Relaxed point defects in Te4O9 (R-3)

Each is one defect in a periodic cell, named by the atoms that it adds and removes. Nearby atoms may have rearranged, and its site needn't be the most stable one. Unless it was free, the lattice is the bulk crystal's, which may come from another functional.

One interstitial O atom (O73Te32, charge +1, atomic moments summing to 0.9 μB), loosely relaxed in r2SCAN+rVV10:
105
Lattice="0 10.7701 4.8215 9.3272 -5.3851 4.8215 9.3272 5.3851 -4.8215" pbc="T T T"
O 9.86 3.933 -3.379
O 7.794 5.62 -3.375
O 10.284 6.585 -3.402
Te 9.326 5.385 -2.195
O 11.763 2.449 -1.772
O 5.582 4.877 -1.654
O 10.679 8.937 -1.731
Te 12.88 4.994 -1.263
Te 7.878 8.659 -1.239
Te 7.289 2.451 -1.136
O 8.437 4.142 -1.07
O 10.87 5.252 -1.101
O 8.679 6.796 -1.091
O 12.441 2.846 1.045
O 5.311 1.309 1.058
O 14.604 1.282 1.095
O 3.135 2.859 1.079
Te 10.426 3.041 1.121
O 14.878 3.946 1.051
O 5.555 3.981 1.063
Te 10.818 7.529 1.083
O 10.001 9.356 1.077
O 7.852 10.879 1.099
O 10.263 12.008 1.074
Te 6.116 -0.557 1.217
Te 6.738 5.633 1.157
Te 16.093 5.558 1.216
Te 11.438 13.643 1.221
Te 15.395 -0.566 1.322
Te 1.115 3.106 1.256
O 9.936 -1.42 1.44
O 7.841 0.255 1.435
O 14.533 6.647 1.421
O 5.149 6.672 1.443
O 12.49 8.4 1.433
O 5.556 9.339 1.438
Te 5.879 11.236 1.385
O 10.375 1.165 1.474
O 11.78 5.675 1.461
O 3.074 8.382 1.488
O 15.011 9.275 1.459
O 8.38 3.196 1.637
O 7.884 7.345 1.63
O 3.319 -0.825 1.721
O 17.721 3.312 1.75
O 2.328 5.627 1.749
O 13.072 11.342 1.715
O 12.718 -0.881 1.863
O 6.851 13.659 1.876
Te 4.68 2.713 2.185
Te 13.969 2.719 2.175
Te 9.388 10.754 2.212
Te 9.347 0.001 2.64
Te 4.628 8.137 2.629
Te 14.004 8.092 2.608
O 10.585 3.658 2.924
O 10.263 7.24 2.898
O 7.149 5.206 2.968
O 15.315 11.649 3.038
O 11.525 -2.965 3.146
O 5.616 -0.609 3.052
O 16.357 5.143 3.065
O 0.888 7.386 3.091
O 6.284 11.475 3.227
O 13.399 4.164 3.344
Te 11.856 5.315 3.322
O 3.712 1.513 3.374
O 12.948 1.552 3.373
O 6.211 2.476 3.357
O 15.478 2.461 3.381
O 4.151 4.157 3.385
O 8.464 9.534 3.408
O 10.915 10.49 3.379
O 8.911 12.238 3.387
Te 7.224 -2.866 3.536
Te 7.948 3.273 3.489
Te 8.154 7.647 3.481
O 17.598 9.492 3.485
Te 2.578 5.226 3.594
Te 17.474 7.557 3.61
Te 12.614 11.349 3.563
O 8.463 -1.274 3.736
Te 12.899 -0.307 3.728
O 8.713 1.408 3.747
O 13.07 6.84 3.698
O 6.192 7.986 3.727
Te 3.138 11.368 3.736
O 10.887 -0.165 3.765
O 3.766 6.873 3.762
O 15.499 7.875 3.766
O 13.388 9.481 3.764
O 4.013 9.551 3.763
O 11.394 5.838 5.513
O 10.169 6.465 5.781
O 9.77 3.836 5.934
O 7.754 5.514 5.899
Te 5.759 5.785 6.024
Te 10.735 2.078 6.08
Te 11.575 8.388 6.168
O 6.98 8.329 6.527
O 7.948 1.819 6.576
O 13.306 6.35 6.894
Te 9.2 5.221 7.08
O 10.834 5.05 8.102
O 8.793 6.8 8.113

One interstitial O atom (O73Te32, charge -1, atomic moments summing to 0.8 μB), loosely relaxed in r2SCAN+rVV10:
105
Lattice="0 10.7701 4.8215 9.3272 -5.3851 4.8215 9.3272 5.3851 -4.8215" pbc="T T T"
O 9.853 3.963 -3.388
O 10.217 6.6 -3.39
O 7.683 5.59 -3.322
Te 9.241 5.387 -2.207
O 11.738 2.487 -1.779
O 5.53 4.639 -1.67
O 10.674 8.962 -1.728
Te 7.258 2.528 -1.181
Te 12.798 5.007 -1.24
Te 7.823 8.64 -1.208
O 10.812 5.273 -1.113
O 8.654 6.807 -1.073
O 8.461 4.14 -0.981
O 14.872 3.84 1.044
O 9.961 9.4 1.044
O 14.548 1.127 1.076
O 5.291 1.288 1.081
O 3.102 2.825 1.084
O 12.418 2.762 1.055
O 5.539 3.951 1.084
O 7.787 10.996 1.079
O 10.235 12.062 1.058
Te 10.422 3.049 1.233
Te 16.079 5.477 1.237
Te 10.747 7.542 1.215
Te 5.704 11.306 1.192
Te 11.428 13.682 1.213
Te 15.3 -0.873 1.324
Te 6.041 -0.594 1.28
Te 1.094 3.106 1.273
Te 6.789 5.546 1.264
O 7.771 0.195 1.444
O 14.544 6.617 1.397
O 5.252 6.667 1.434
O 12.484 8.332 1.399
O 3.18 8.354 1.434
O 14.988 9.259 1.377
O 9.891 -1.483 1.503
O 10.249 1.168 1.46
O 5.665 9.344 1.458
O 3.294 -0.794 1.729
O 8.371 3.271 1.746
O 2.325 5.641 1.722
O 11.571 5.625 1.704
O 13.105 11.42 1.694
O 12.448 -0.612 1.78
O 17.7 3.348 1.787
O 8.032 7.204 1.766
O 7.209 13.751 1.789
Te 13.961 2.581 2.161
Te 4.644 2.691 2.194
Te 9.318 10.807 2.163
Te 9.297 -0.061 2.633
Te 4.721 8.13 2.608
Te 14.012 8.075 2.578
O 11.868 -2.861 3.039
O 0.97 7.478 3.041
O 5.947 11.723 3.039
O 5.537 -0.594 3.109
O 10.653 3.528 3.06
O 7.047 5.118 3.097
O 16.273 5.103 3.09
O 10.292 7.525 3.06
O 15.384 11.528 3.065
O 13.435 4.095 3.293
O 10.868 10.546 3.322
O 3.65 1.52 3.385
O 6.16 2.419 3.377
O 15.481 2.372 3.357
O 4.128 4.147 3.376
O 8.366 9.603 3.36
O 8.811 12.207 3.425
O 12.996 1.487 3.451
Te 11.894 5.196 3.528
Te 17.574 7.693 3.526
Te 12.587 11.361 3.522
Te 7.214 -2.948 3.61
Te 12.763 -0.411 3.641
Te 7.885 3.216 3.588
Te 2.587 5.265 3.568
Te 8.253 7.714 3.591
Te 3.292 11.348 3.569
O 8.633 1.359 3.734
O 13.126 6.805 3.688
O 3.818 6.853 3.716
O 6.245 7.946 3.741
O 15.567 7.958 3.677
O 13.363 9.494 3.677
O 8.37 -1.29 3.763
O 10.779 -0.13 3.842
O 4.051 9.485 3.776
O 10.019 3.986 5.862
O 7.854 5.549 5.856
O 10.33 6.655 5.889
Te 10.807 2.139 6.025
Te 5.852 5.778 6.031
Te 11.628 8.363 6.024
O 14.046 8.207 6.098
O 8.028 1.756 6.541
O 13.03 5.873 6.535
O 6.86 8.277 6.61
Te 9.408 5.419 6.964
O 8.406 4.194 8.118
O 10.885 5.168 8.214
O 8.819 6.828 8.173

One interstitial O atom (O73Te32, charge -3, atomic moments summing to 0.9 μB), loosely relaxed in r2SCAN+rVV10:
105
Lattice="0 10.7701 4.8215 9.3272 -5.3851 4.8215 9.3272 5.3851 -4.8215" pbc="T T T"
O 9.854 3.996 -3.403
O 10.242 6.633 -3.383
O 7.708 5.577 -3.34
Te 9.223 5.419 -2.224
O 11.708 2.566 -1.775
O 5.551 4.61 -1.758
O 10.698 8.96 -1.698
Te 7.203 2.568 -1.204
Te 12.778 5.012 -1.247
Te 7.808 8.673 -1.192
O 10.8 5.303 -1.118
O 8.638 6.823 -1.063
O 8.445 4.15 -1.016
O 14.867 3.856 1.033
O 9.904 9.431 1.035
O 14.53 1.185 1.081
O 5.318 1.292 1.094
O 3.125 2.829 1.095
O 12.392 2.803 1.064
O 5.554 3.958 1.094
O 7.753 11.055 1.082
O 10.223 12.099 1.065
Te 15.28 -0.912 1.197
Te 10.404 3.039 1.213
Te 16.097 5.46 1.203
Te 10.671 7.561 1.201
Te 5.561 11.454 1.199
Te 11.421 13.703 1.212
Te 6.054 -0.6 1.293
Te 1.118 3.135 1.298
Te 6.82 5.544 1.294
O 14.568 6.558 1.322
O 12.389 8.333 1.319
O 7.79 0.169 1.438
O 10.266 1.151 1.418
O 5.285 6.66 1.44
O 3.195 8.313 1.417
O 9.969 -1.499 1.482
O 5.637 9.382 1.482
O 3.295 -0.751 1.716
O 12.526 -0.653 1.745
O 8.333 3.229 1.716
O 2.359 5.599 1.721
O 11.502 5.617 1.728
O 13.102 11.457 1.725
O 7.161 13.711 1.746
O 17.723 3.359 1.81
O 8.034 7.21 1.805
Te 13.955 2.601 2.149
Te 4.665 2.693 2.209
Te 9.267 10.848 2.15
Te 9.35 -0.107 2.597
Te 4.742 8.15 2.598
Te 13.99 8.076 2.564
O 10.579 3.469 3.048
O 11.884 -2.883 3.063
O 5.544 -0.605 3.117
O 7.082 5.105 3.117
O 16.272 5.109 3.076
O 1.03 7.429 3.051
O 10.278 7.582 3.073
O 15.414 11.54 3.072
O 5.879 11.733 3.064
O 13.398 4.08 3.3
O 10.824 10.594 3.307
O 3.664 1.523 3.39
O 13.008 1.467 3.435
O 6.178 2.412 3.391
O 15.474 2.4 3.364
O 4.154 4.146 3.389
O 8.334 9.631 3.364
O 8.756 12.234 3.435
Te 12.563 11.365 3.549
Te 7.237 -2.958 3.625
Te 12.828 -0.43 3.617
Te 7.927 3.175 3.575
Te 11.857 5.194 3.551
Te 2.615 5.274 3.579
Te 8.269 7.748 3.626
Te 17.553 7.673 3.551
Te 3.283 11.325 3.617
O 8.661 1.316 3.704
O 13.081 6.721 3.742
O 3.853 6.844 3.705
O 15.619 7.97 3.742
O 13.266 9.539 3.741
O 8.425 -1.315 3.758
O 10.837 -0.145 3.805
O 6.251 7.955 3.758
O 4.031 9.459 3.805
O 10.029 3.944 5.885
O 7.878 5.557 5.853
O 10.362 6.604 5.899
Te 10.817 2.104 6.037
Te 5.874 5.822 6.021
Te 11.803 8.304 6.019
O 5.687 3.949 6.14
O 13.99 8.078 6.118
O 8.038 1.766 6.551
O 12.956 5.79 6.566
O 6.888 8.285 6.626
Te 9.423 5.399 6.968
O 8.421 4.179 8.123
O 8.836 6.815 8.182
O 10.877 5.147 8.255

Te in place of one O atom (O71Te33, charge +2), loosely relaxed in r2SCAN+rVV10:
104
Lattice="0 10.7701 4.8215 9.3272 -5.3851 4.8215 9.3272 5.3851 -4.8215" pbc="T T T"
O 7.882 5.68 -3.467
O 9.95 4.022 -3.381
O 10.41 6.663 -3.304
Te 9.379 5.447 -2.193
O 5.676 4.832 -1.791
O 11.665 2.425 -1.694
O 10.887 8.825 -1.514
Te 7.243 2.562 -1.251
Te 15.195 2.51 -1.209
Te 12.865 5.093 -1.187
Te 7.854 8.699 -1.159
O 8.478 4.18 -1.103
O 8.694 6.832 -1.09
O 10.906 5.304 -1.038
O 14.697 1.31 0.987
O 12.52 2.858 1
O 14.986 3.898 1.035
O 9.934 9.396 1.038
O 7.753 10.959 1.041
O 5.386 1.34 1.104
O 3.248 2.906 1.113
Te 10.49 3.053 1.113
O 5.66 3.971 1.075
O 10.192 12.059 1.067
Te 15.489 -0.608 1.192
Te 6.064 -0.527 1.212
Te 6.823 5.624 1.191
Te 10.718 7.521 1.203
Te 5.754 11.193 1.235
O 7.886 0.083 1.328
O 10.431 1.14 1.326
Te 16.166 5.579 1.28
Te 11.457 13.615 1.293
O 14.547 6.589 1.423
O 12.458 8.304 1.393
O 14.95 9.206 1.418
O 5.603 9.294 1.443
Te 1.33 3.222 1.453
O 5.198 6.609 1.491
O 3.118 8.288 1.468
O 8.447 3.122 1.609
O 12.776 -1.005 1.736
O 11.587 5.62 1.684
O 7.942 7.315 1.708
O 7.018 13.747 1.713
O 3.432 -0.843 1.821
O 13.018 11.381 1.752
O 17.857 3.491 1.899
O 2.186 5.552 1.933
Te 14.012 2.686 2.163
Te 4.785 2.756 2.236
Te 9.281 10.784 2.162
Te 9.438 -0.039 2.483
Te 13.968 8.031 2.6
Te 4.66 8.084 2.638
O 10.658 3.492 2.964
O 7.284 5.129 2.978
O 10.234 7.478 3.045
O 11.508 -2.997 3.089
O 5.745 -0.547 3.109
O 16.293 5.144 3.133
O 15.281 11.342 3.1
O 5.99 11.696 3.056
O 0.906 7.548 3.17
O 13.01 1.46 3.272
O 15.517 2.408 3.343
O 13.45 4.115 3.324
O 8.282 9.607 3.327
O 10.776 10.458 3.349
O 3.764 1.58 3.395
O 6.289 2.474 3.404
O 4.272 4.229 3.398
O 8.783 12.228 3.37
O 8.476 -1.389 3.523
Te 12.933 -0.429 3.537
Te 8.059 3.212 3.465
Te 11.86 5.18 3.506
Te 8.196 7.71 3.556
Te 12.482 11.241 3.577
Te 3.19 11.324 3.619
O 10.925 -0.233 3.661
O 8.733 1.271 3.651
O 13.076 6.767 3.711
Te 17.506 7.717 3.653
O 6.188 7.923 3.749
O 15.488 7.919 3.747
O 13.263 9.402 3.724
O 4.023 9.507 3.748
Te 2.652 5.193 3.765
O 3.753 6.868 3.791
Te 8.615 -3.229 4.115
O 7.747 5.502 5.827
O 10.202 6.604 5.803
O 9.939 3.947 5.884
Te 5.77 5.71 5.994
Te 11.507 8.129 6.029
O 9.971 9.284 6.136
Te 10.715 2.093 6.164
O 8.011 1.829 6.634
O 13.01 6.048 6.601
O 6.343 8.116 6.574
Te 9.303 5.362 6.95
O 8.285 4.232 8.204
O 10.811 5.105 8.218

Te in place of one O atom (O71Te33, charge +4), loosely relaxed in r2SCAN+rVV10:
104
Lattice="0 10.7701 4.8215 9.3272 -5.3851 4.8215 9.3272 5.3851 -4.8215" pbc="T T T"
O 9.798 4.177 -3.482
O 7.791 5.621 -3.322
O 10.199 6.61 -3.27
Te 9.231 5.443 -1.934
O 11.468 2.558 -1.714
O 5.714 5.095 -1.602
O 10.868 8.716 -1.596
Te 12.76 4.926 -1.261
Te 7.121 2.434 -1.189
Te 7.811 8.811 -1.198
O 8.441 4.07 -0.985
O 10.851 5.298 -0.974
O 8.602 6.862 -0.937
Te 6.352 -0.631 1.047
O 14.58 1.347 1.009
O 12.463 2.971 0.968
O 5.62 3.827 1.037
O 14.948 4.018 0.956
O 9.88 9.409 0.999
O 5.393 1.124 1.133
O 3.194 2.739 1.092
Te 10.41 3.039 1.125
Te 6.757 5.569 1.146
Te 10.812 7.563 1.098
O 7.681 10.926 1.075
O 10.107 12.074 1.068
Te 16.07 5.734 1.229
Te 11.525 13.455 1.219
Te 15.192 -0.542 1.345
Te 5.673 11.106 1.264
O 10.068 -1.432 1.447
O 7.973 0.247 1.442
Te 1.258 3.28 1.36
O 12.442 8.522 1.45
O 5.568 9.21 1.443
O 10.512 1.155 1.485
O 5.114 6.53 1.453
O 14.487 6.753 1.464
O 3.069 8.243 1.53
O 14.93 9.397 1.487
O 8.405 3.066 1.624
O 11.747 5.767 1.581
O 7.832 7.282 1.612
O 3.305 -0.881 1.731
O 12.93 11.692 1.814
O 17.862 3.514 1.872
O 2.09 5.436 1.907
O 6.75 13.733 1.855
O 12.957 -1.048 2.054
Te 13.975 2.804 2.098
Te 4.755 2.61 2.201
Te 9.237 10.747 2.168
Te 9.5 -0.02 2.643
Te 4.635 7.997 2.646
Te 13.94 8.2 2.65
O 10.6 3.688 2.898
O 7.195 5.089 2.926
O 10.193 7.413 2.879
O 5.807 -0.944 2.959
O 15.449 11.754 2.978
O 11.348 -3.269 3.118
O 16.289 5.253 3.076
O 5.948 11.549 3.119
O 0.84 7.531 3.188
O 12.945 1.634 3.274
O 15.502 2.528 3.266
O 13.468 4.262 3.258
O 8.287 9.538 3.343
O 10.777 10.497 3.324
O 3.808 1.402 3.406
O 6.271 2.361 3.378
O 4.241 4.101 3.355
Te 11.865 5.31 3.42
Te 8.194 7.617 3.442
O 8.704 12.179 3.371
Te 6.978 -2.474 3.521
Te 7.993 3.213 3.47
O 8.567 -1.327 3.735
Te 2.629 5.049 3.729
O 12.999 6.977 3.745
Te 17.4 7.567 3.736
O 6.171 7.813 3.737
Te 12.399 11.416 3.658
O 10.997 -0.23 3.807
Te 13.022 -0.194 3.788
O 8.827 1.351 3.759
O 3.704 6.765 3.777
O 15.443 8.004 3.808
O 4.103 9.415 3.829
O 17.63 9.496 3.762
O 13.338 9.664 3.751
Te 3.352 11.253 3.76
O 1.666 10.277 3.879
O 10.22 6.767 5.421
O 7.682 5.444 5.517
O 10.028 4.009 5.75
Te 5.763 5.883 6.005
Te 10.649 2.098 6.199
Te 11.56 8.147 6.173
Te 9.281 5.547 6.495
O 7.248 8.284 6.451
O 7.926 1.982 6.658
O 12.962 5.892 6.687
Te 9.315 5.481 9.54

Te in place of one O atom (O71Te33, charge +6), loosely relaxed in r2SCAN+rVV10:
104
Lattice="0 10.7701 4.8215 9.3272 -5.3851 4.8215 9.3272 5.3851 -4.8215" pbc="T T T"
O 9.976 4.032 -3.454
O 10.255 6.738 -3.453
O 7.838 5.692 -3.447
Te 9.388 5.473 -2.31
O 5.683 4.713 -1.817
O 11.508 2.383 -1.617
O 10.756 8.804 -1.601
Te 7.253 2.779 -1.379
O 8.502 4.184 -1.113
Te 12.868 5.081 -1.087
O 10.83 5.315 -1.108
O 8.652 6.823 -1.127
Te 7.816 8.549 -1.067
O 3.133 2.909 1.013
O 5.624 3.862 1.007
O 9.832 9.403 1.042
O 10.083 12.07 1.048
O 5.239 1.217 1.05
O 14.626 1.317 1.075
O 12.428 2.858 1.078
Te 15.433 -0.52 1.152
Te 10.375 2.952 1.15
O 14.848 3.999 1.159
Te 6.78 5.481 1.199
Te 10.643 7.512 1.184
Te 1.236 3.274 1.335
Te 16.144 5.485 1.293
O 12.395 8.343 1.319
O 5.162 6.506 1.407
O 14.632 6.77 1.362
O 3.075 8.206 1.391
O 7.472 10.919 1.418
Te 11.519 13.627 1.363
O 9.821 -1.531 1.547
Te 6.059 -0.619 1.502
O 10.318 1.089 1.495
O 5.503 9.239 1.462
O 7.785 0.191 1.576
O 7.067 13.741 1.586
O 12.623 -0.846 1.734
O 8.388 3.211 1.717
O 11.499 5.621 1.701
O 8.029 7.206 1.685
O 3.423 -0.993 1.937
O 2.111 5.535 1.934
O 13.133 11.583 1.886
O 17.558 3.743 1.997
Te 4.686 2.667 2.157
Te 13.938 2.674 2.213
Te 9.298 10.814 2.211
Te 13.955 8.235 2.399
O 4.616 11.717 2.458
Te 4.54 7.89 2.562
Te 9.319 -0.055 2.728
Te 6.137 10.326 2.92
O 11.778 -3.002 3.017
O 10.605 3.453 3.027
O 7.089 5.154 3.038
O 10.264 7.495 3.059
O 1.111 7.649 3.19
O 15.534 11.484 3.227
O 5.58 -0.462 3.323
O 3.61 1.55 3.308
O 6.185 2.376 3.332
O 4.197 4.151 3.299
O 15.942 5.271 3.302
O 10.826 10.469 3.334
O 12.962 1.48 3.368
O 15.419 2.421 3.443
O 13.331 4.132 3.416
O 8.356 9.501 3.381
Te 11.629 5.036 3.495
Te 8.269 7.552 3.539
O 8.646 12.164 3.465
Te 12.872 -0.412 3.571
Te 7.879 3.209 3.569
O 13.235 6.771 3.636
O 6.21 8.08 3.595
Te 2.592 5.071 3.737
Te 17.912 7.77 3.733
O 4.187 9.501 3.666
O 13.32 9.467 3.66
Te 12.484 11.38 3.66
Te 7.388 -3.018 3.786
O 10.89 -0.22 3.819
O 8.718 1.383 3.827
O 3.763 6.762 3.82
O 15.445 7.864 3.774
Te 3.17 11.461 3.765
O 8.443 -1.286 3.89
Te 14.855 6.198 4.577
O 9.924 3.906 5.794
O 10.329 6.605 5.763
O 7.851 5.597 5.857
Te 11.423 8.305 6.01
Te 10.648 2.039 6.078
O 5.701 4.016 6.21
Te 5.909 5.971 6.184
O 8.239 1.619 6.832
O 6.848 8.265 6.837
Te 9.418 5.387 6.909
O 11.062 5.046 7.877
O 8.433 4.222 8.144
O 8.995 6.831 8.126

Te in place of one O atom (O71Te33, charge +8), loosely relaxed in r2SCAN+rVV10:
104
Lattice="0 10.7701 4.8215 9.3272 -5.3851 4.8215 9.3272 5.3851 -4.8215" pbc="T T T"
O 10.075 4.023 -3.496
O 7.867 5.682 -3.459
O 10.291 6.703 -3.47
Te 9.422 5.429 -2.35
O 5.685 4.65 -1.844
O 11.574 2.401 -1.626
O 10.763 8.797 -1.622
Te 7.287 2.778 -1.395
O 10.936 5.232 -1.198
O 8.567 4.159 -1.127
O 8.737 6.743 -1.107
Te 7.882 8.473 -1.103
Te 12.867 5.203 -0.854
O 3.138 2.874 1.014
O 5.616 3.834 0.964
Te 15.469 -0.556 1.139
O 5.261 1.102 1.088
O 14.658 1.284 1.07
O 12.464 2.844 1.078
Te 10.399 2.943 1.119
O 9.843 9.427 1.061
O 10.124 12.056 1.052
O 14.897 3.95 1.181
Te 6.756 5.525 1.172
Te 10.643 7.529 1.213
Te 1.171 3.248 1.324
Te 16.132 5.495 1.257
Te 11.473 13.442 1.337
O 10.282 1.071 1.425
O 5.126 6.501 1.44
O 14.598 6.716 1.359
O 3.067 8.241 1.398
O 12.406 8.328 1.352
O 15.051 9.333 1.417
O 9.776 -1.536 1.499
O 7.693 0.167 1.525
O 5.517 9.25 1.521
O 7.482 10.942 1.486
O 7.145 13.752 1.57
O 12.589 -0.835 1.685
O 8.408 3.217 1.656
O 11.504 5.619 1.698
O 7.984 7.212 1.674
O 13.057 11.483 1.83
O 17.659 3.56 1.94
O 2.064 5.557 1.913
O 6.467 -2.246 2.023
Te 5.964 -0.396 2.042
O 4.043 -0.973 2.209
Te 13.972 2.632 2.223
Te 4.644 2.759 2.175
Te 9.291 10.783 2.272
Te 13.955 8.182 2.439
O 4.64 11.718 2.478
Te 4.517 7.906 2.584
Te 9.324 -0.064 2.678
O 11.767 -2.997 2.953
O 10.616 3.425 3.002
O 7.085 5.142 3
Te 6.114 10.336 2.998
O 10.239 7.488 3.066
O 15.469 11.601 3.082
O 1.087 7.695 3.169
O 6.182 2.435 3.272
O 4.18 4.23 3.302
O 16.013 5.225 3.28
O 12.985 1.445 3.371
O 3.623 1.616 3.362
O 13.363 4.113 3.417
O 8.351 9.481 3.414
O 10.842 10.47 3.372
Te 12.852 -0.452 3.53
O 15.464 2.37 3.452
Te 7.906 3.232 3.504
Te 11.644 5.004 3.492
Te 8.231 7.534 3.544
O 8.724 12.187 3.472
O 6.179 8.065 3.644
Te 2.527 5.098 3.711
O 13.239 6.729 3.655
Te 17.876 7.824 3.683
O 4.167 9.52 3.707
O 13.357 9.453 3.682
Te 12.53 11.342 3.661
Te 3.132 11.47 3.732
Te 7.307 -3.003 3.756
O 8.358 -1.283 3.804
O 10.861 -0.237 3.786
O 5.758 -0.101 3.846
O 8.675 1.364 3.753
O 3.694 6.795 3.834
O 15.442 7.793 3.775
Te 14.88 6.086 4.561
O 10.282 6.621 5.708
O 9.89 3.929 5.755
O 7.788 5.628 5.791
Te 11.397 8.312 5.951
Te 10.642 2.064 6.062
Te 5.822 5.876 6.06
O 8.213 1.698 6.787
Te 9.368 5.408 6.846
O 10.998 5.089 7.856
O 8.893 6.921 7.995
O 8.381 4.288 8.112

Te in place of one O atom (O71Te33, charge -2), loosely relaxed in r2SCAN+rVV10:
104
Lattice="0 10.7701 4.8215 9.3272 -5.3851 4.8215 9.3272 5.3851 -4.8215" pbc="T T T"
O 9.913 4.027 -3.327
O 7.88 5.704 -3.326
O 10.396 6.695 -3.172
Te 9.363 5.451 -2.114
O 11.822 2.48 -1.776
O 5.744 4.613 -1.811
O 10.795 8.924 -1.492
Te 7.224 2.597 -1.302
Te 12.884 5.101 -1.237
O 8.484 4.156 -1.036
O 10.884 5.265 -0.984
O 8.693 6.82 -0.971
Te 7.791 8.655 -1.019
O 5.205 1.443 0.994
Te 5.942 -0.445 1.07
O 14.678 1.235 1.09
O 12.476 2.767 1.078
O 3.112 2.991 1.129
O 5.568 4.024 1.075
O 10.015 9.421 1.074
O 7.824 10.929 1.056
O 10.218 12.104 1.076
Te 15.539 -0.609 1.204
O 7.669 0.266 1.192
Te 10.466 3.056 1.214
O 14.893 3.859 1.159
Te 10.728 7.522 1.242
Te 5.79 11.166 1.162
Te 11.465 13.711 1.242
Te 6.83 5.564 1.265
O 10.287 1.176 1.395
Te 16.157 5.433 1.357
O 14.583 6.558 1.4
O 5.255 6.655 1.437
O 12.498 8.238 1.36
O 14.993 9.155 1.356
O 5.701 9.261 1.393
Te 1.169 3.231 1.481
O 3.159 8.282 1.455
O 12.684 -0.847 1.645
O 12.986 11.286 1.62
O 7.147 13.707 1.641
O 8.418 3.32 1.73
O 3.281 -0.745 1.755
O 11.532 5.575 1.752
O 8.08 7.253 1.779
O 2.261 5.587 1.906
O 17.764 3.461 2.03
Te 13.972 2.585 2.239
Te 4.676 2.785 2.206
Te 9.344 10.822 2.188
Te 9.265 -0.072 2.493
Te 14.018 7.996 2.566
Te 4.719 8.085 2.613
O 11.766 -2.973 2.915
O 5.535 -0.353 2.965
O 15.246 11.401 2.964
O 5.994 11.698 2.979
O 10.683 3.46 3.068
O 7.08 5.176 3.085
O 10.324 7.559 3.096
O 16.202 5.075 3.247
O 0.976 7.492 3.171
O 6.199 2.454 3.338
O 8.335 9.624 3.327
O 13.04 1.381 3.395
O 3.642 1.61 3.372
O 15.502 2.33 3.422
O 13.424 4.035 3.403
O 4.202 4.218 3.429
O 1.661 10.473 3.409
O 10.853 10.568 3.362
O 8.791 12.25 3.373
Te 12.778 -0.547 3.51
Te 12.623 11.273 3.468
Te 3.302 11.36 3.507
Te 6.28 -2.719 3.594
Te 7.952 3.209 3.582
Te 11.866 5.138 3.575
Te 8.269 7.739 3.617
O 8.648 1.395 3.695
O 13.126 6.72 3.667
Te 17.552 7.631 3.679
O 6.264 7.941 3.716
O 15.512 7.862 3.725
O 13.314 9.385 3.662
O 4.128 9.494 3.711
Te 8.901 -3.123 3.766
O 10.929 -0.19 3.799
Te 2.619 5.255 3.756
O 3.829 6.867 3.769
O 7.712 -1.363 4.096
O 10.352 6.508 5.705
O 7.767 5.457 5.76
Te 11.526 8.157 5.813
O 10.019 9.22 5.776
O 9.961 3.899 5.895
Te 5.824 5.673 5.919
Te 10.759 2.065 6.147
O 13.109 5.874 6.475
O 6.393 8.337 6.501
O 8.077 1.686 6.677
Te 9.358 5.354 6.954
O 8.325 4.089 8.231

Te in place of one O atom (O71Te33, charge -4), loosely relaxed in r2SCAN+rVV10:
104
Lattice="0 10.7701 4.8215 9.3272 -5.3851 4.8215 9.3272 5.3851 -4.8215" pbc="T T T"
O 10.278 6.748 -3.468
O 7.853 5.733 -3.407
O 9.984 4.044 -3.332
Te 9.413 5.553 -2.235
O 11.852 2.48 -1.67
O 5.656 4.819 -1.7
O 10.77 8.884 -1.632
Te 12.914 5.055 -1.123
O 10.941 5.413 -1.11
O 8.776 6.964 -1.145
Te 7.781 8.727 -1.137
O 9.051 1.81 -1.048
Te 7.446 2.769 -1.038
O 8.543 4.431 -0.995
O 7.803 11.297 0.273
Te 5.926 10.97 0.427
O 6.185 9.129 0.533
O 14.599 1.218 1.012
O 12.432 2.743 1.023
O 14.824 3.899 0.964
Te 10.419 2.981 1.094
O 5.602 3.889 1.088
O 5.309 1.287 1.177
O 3.156 2.887 1.151
Te 6.749 5.605 1.186
Te 10.793 7.52 1.182
O 10.029 9.351 1.157
O 10.326 12.1 1.151
Te 15.512 -0.614 1.304
Te 1.192 3.291 1.325
Te 16.133 5.469 1.264
Te 11.509 13.624 1.308
Te 6.024 -0.602 1.383
O 14.614 6.669 1.384
O 12.525 8.345 1.412
O 9.908 -1.485 1.476
O 7.789 0.167 1.477
O 10.357 1.118 1.467
O 5.133 6.468 1.469
O 15.026 9.268 1.48
O 8.374 3.112 1.624
O 11.764 5.562 1.551
O 12.745 -0.938 1.756
O 17.725 3.659 1.832
O 2.161 5.566 1.846
O 7.897 7.226 1.771
O 13.028 11.305 1.789
O 3.46 -0.769 1.869
O 7.202 13.857 1.877
Te 13.98 2.634 2.132
Te 4.702 2.725 2.252
Te 9.337 10.768 2.333
Te 9.348 -0.092 2.623
Te 14.031 8.055 2.606
Te 4.622 8.15 2.62
O 10.551 3.582 2.919
O 7.149 5.06 2.99
O 10.389 7.187 2.991
O 15.91 4.946 3.064
O 15.271 11.616 3.103
O 11.525 -2.829 3.234
O 15.598 2.277 3.151
O 0.955 7.575 3.183
Te 6.037 11.172 3.194
O 5.671 -0.526 3.258
O 13.025 1.451 3.337
O 13.354 4.039 3.309
O 6.229 2.468 3.427
O 4.186 4.201 3.418
Te 11.808 5.231 3.408
O 3.754 1.575 3.49
Te 7.983 3.227 3.485
O 10.903 10.513 3.464
Te 12.874 -0.449 3.564
O 8.547 9.293 3.628
Te 7.188 -2.874 3.678
O 8.695 1.335 3.72
Te 2.587 5.234 3.675
O 3.751 6.841 3.743
O 13.099 6.781 3.655
Te 8.119 7.489 3.687
Te 3.088 11.278 3.678
Te 12.624 11.297 3.651
O 8.449 -1.301 3.813
O 10.884 -0.123 3.767
Te 17.605 7.743 3.838
O 15.518 7.828 3.8
O 13.399 9.431 3.758
O 6.223 7.801 3.95
O 3.591 9.395 3.885
O 7.708 5.595 5.846
O 9.831 3.969 5.863
O 10.043 6.656 5.885
Te 10.606 2.118 6.116
Te 5.741 5.794 6.077
O 12.316 2.853 6.16
Te 11.468 8.021 6.178
O 12.597 6.122 6.608
O 6.873 8.305 6.676
O 8.078 1.535 6.916
Te 9.213 5.368 7.009
O 8.099 4.212 8.013
O 10.616 5.113 8.249
O 8.703 6.822 8.2
